Relaxed crystal structures

Rb2NaMn3F12 (P-1), relaxed in r2SCAN+U:
{"group": "P-1", "cell": {"a": 7.114, "b": 7.504, "c": 10.137, "alpha": 90.06, "beta": 94.05, "gamma": 90.91}, "sites": [["Rb", "2i", 0.0158, 0.2528, 0.3933], ["Rb", "2i", 0.4721, 0.2697, 0.1389], ["Na", "2i", 0.2108, 0.7694, 0.2544], ["Mn", "1a", 0, 0, 0], ["Mn", "1c", 0, 0.5, 0], ["Mn", "1f", 0.5, 0, 0.5], ["Mn", "1h", 0.5, 0.5, 0.5], ["Mn", "2i", 0.3119, 0.2534, 0.7845], ["F", "2i", 0.0876, 0.7685, 0.0176], ["F", "2i", 0.0887, 0.2198, 0.6874], ["F", "2i", 0.1158, 0.466, 0.1649], ["F", "2i", 0.1292, 0.0533, 0.1595], ["F", "2i", 0.2255, 0.4458, 0.923], ["F", "2i", 0.2537, 0.0691, 0.902], ["F", "2i", 0.2494, 0.9503, 0.4607], ["F", "2i", 0.2713, 0.5721, 0.4275], ["F", "2i", 0.3663, 0.449, 0.6758], ["F", "2i", 0.4553, 0.0595, 0.6747], ["F", "2i", 0.4435, 0.2674, 0.4338], ["F", "2i", 0.4569, 0.7133, 0.1282]]}

Rb3Mn2F7 (I4/mmm), relaxed in r2SCAN+U:
{"group": "I4/mmm", "cell": {"a": 4.241, "c": 22.309}, "sites": [["Rb", "2b", 0, 0, 0.5], ["Rb", "4e", 0, 0, 0.3147], ["Mn", "4e", 0, 0, 0.0957], ["F", "2a", 0, 0, 0], ["F", "8g", 0, 0.5, 0.0947], ["F", "4e", 0, 0, 0.1899]]}

MnF2 (I4/m), relaxed in r2SCAN+U:
{"group": "I4/m", "cell": {"a": 10.968, "c": 3.313}, "sites": [["Mn", "8h", 0.348, 0.163, 0], ["F", "8h", 0.1596, 0.2147, 0], ["F", "8h", 0.5396, 0.1579, 0]]}

RbMnF3 (P63/mmc), relaxed in r2SCAN+U:
{"group": "P6_3/mmc", "cell": {"a": 6.068, "c": 14.973}, "sites": [["Rb", "2b", 0, 0, 0.25], ["Rb", "4f", "1/3", "2/3", 0.0992], ["Mn", "2a", 0, 0, 0], ["Mn", "4f", "1/3", "2/3", 0.8468], ["F", "6h", 0.5149, 0.0298, 0.25], ["F", "12k", 0.8354, 0.6708, 0.081]]}

Rb7Mn8F23 (Amm2), relaxed in r2SCAN+U:
{"group": "Amm2", "cell": {"a": 8.507, "b": 11.955, "c": 11.918}, "sites": [["Rb", "2a", 0, 0, 0.738], ["Rb", "4d", 0, 0.2598, -0.0058], ["Rb", "2b", 0.5, 0, 0.25], ["Rb", "2b", 0.5, 0, 0.7401], ["Rb", "4e", 0.5, 0.254, -0.0032], ["Mn", "4c", 0.2602, 0, -0.0023], ["Mn", "4c", 0.2481, 0, 0.4919], ["Mn", "8f", 0.246, 0.248, 0.2453], ["F", "2a", 0, 0, 0.5016], ["F", "4d", 0, 0.2571, 0.2426], ["F", "2b", 0.5, 0, -0.0108], ["F", "2b", 0.5, 0, 0.4957], ["F", "4e", 0.5, 0.2536, 0.2472], ["F", "8f", 0.2512, 0.1261, 0.1142], ["F", "8f", 0.2601, 0.1304, 0.3741], ["F", "8f", 0.2525, 0.1245, 0.6215], ["F", "8f", 0.2321, 0.1206, 0.8743]]}

Rb7Mn8F23 (Amm2), relaxed in PBE0:
{"group": "Amm2", "cell": {"a": 8.55, "b": 11.981, "c": 11.951}, "sites": [["Rb", "2a", 0, 0, 0.738], ["Rb", "4d", 0, 0.2598, -0.0063], ["Rb", "2b", 0.5, 0, 0.2504], ["Rb", "2b", 0.5, 0, 0.7394], ["Rb", "4e", 0.5, 0.2545, -0.0036], ["Mn", "4c", 0.2623, 0, -0.0023], ["Mn", "4c", 0.2479, 0, 0.4916], ["Mn", "8f", 0.2455, 0.2476, 0.245], ["F", "2a", 0, 0, 0.5013], ["F", "4d", 0, 0.2566, 0.243], ["F", "2b", 0.5, 0, -0.0101], ["F", "2b", 0.5, 0, 0.4954], ["F", "4e", 0.5, 0.253, 0.2467], ["F", "8f", 0.2506, 0.1255, 0.114], ["F", "8f", 0.2592, 0.1301, 0.3736], ["F", "8f", 0.2519, 0.1248, 0.6213], ["F", "8f", 0.2328, 0.1203, 0.8746]]}

Rb6Mn7F20 (C2/m), relaxed in r2SCAN+U:
{"group": "C2/m", "cell": {"a": 18.84, "b": 8.504, "c": 13.326, "beta": 98.01}, "sites": [["Rb", "4i", 0.2493, 0, -0.0082], ["Rb", "4i", 0.4715, 0, 0.1427], ["Rb", "4i", 0.9664, 0, 0.1409], ["Rb", "4i", 0.1728, 0, 0.2902], ["Rb", "4i", 0.3943, 0, 0.4418], ["Rb", "4i", 0.8938, 0, 0.4316], ["Mn", "8j", 0.3194, 0.262, 0.217], ["Mn", "8j", 0.109, 0.2516, 0.0723], ["Mn", "8j", 0.0362, 0.2532, 0.3554], ["Mn", "4f", 0.25, 0.25, 0.5], ["F", "4i", 0.8259, 0, 0.2125], ["F", "4i", 0.1077, 0, 0.0616], ["F", "4i", 0.6094, 0, 0.0678], ["F", "4i", 0.0298, 0, 0.3537], ["F", "4i", 0.5305, 0, 0.3574], ["F", "4i", 0.7533, 0, 0.4957], ["F", "8j", 0.3553, 0.2341, 0.076], ["F", "8j", 0.4249, 0.235, 0.2828], ["F", "8j", 0.2184, 0.223, 0.1393], ["F", "8j", 0.2883, 0.2186, 0.3545], ["F", "8j", 0.0681, 0.2386, 0.2103], ["F", "8j", 0.1414, 0.239, 0.433], ["F", "4g", 0, 0.252, 0], ["F", "4h", 0, 0.2471, 0.5]]}

Rb5Mn6F17 (Immm), relaxed in r2SCAN+U:
{"group": "Immm", "cell": {"a": 5.936, "b": 8.545, "c": 17.807}, "sites": [["Rb", "2b", 0, 0.5, 0.5], ["Rb", "4i", 0, 0, 0.1748], ["Rb", "4j", 0.5, 0, 0.3322], ["Mn", "4g", 0, 0.266, 0], ["Mn", "8l", 0, 0.2499, 0.3369], ["F", "2d", 0.5, 0, 0.5], ["F", "4j", 0.5, 0, 0.1697], ["F", "4i", 0, 0, 0.3357], ["F", "16o", 0.2372, 0.2243, 0.0827], ["F", "8k", 0.25, 0.25, 0.25]]}

Rb5Mn6F17 (Cmmm), relaxed in r2SCAN+U:
{"group": "Cmmm", "cell": {"a": 47.322, "b": 4.265, "c": 4.202}, "sites": [["Rb", "2c", 0.5, 0, 0.5], ["Rb", "4h", 0.5899, 0, 0.5], ["Rb", "4h", 0.68, 0, 0.5], ["Mn", "4g", 0.0449, 0, 0], ["Mn", "4g", 0.1347, 0, 0], ["Mn", "4g", 0.2242, 0, 0], ["F", "2a", 0, 0, 0], ["F", "4g", 0.0898, 0, 0], ["F", "4g", 0.1797, 0, 0], ["F", "4h", 0.0449, 0, 0.5], ["F", "4h", 0.1346, 0, 0.5], ["F", "4h", 0.2207, 0, 0.5], ["F", "4g", 0.5449, 0, 0], ["F", "4g", 0.635, 0, 0], ["F", "4g", 0.7295, 0, 0]]}
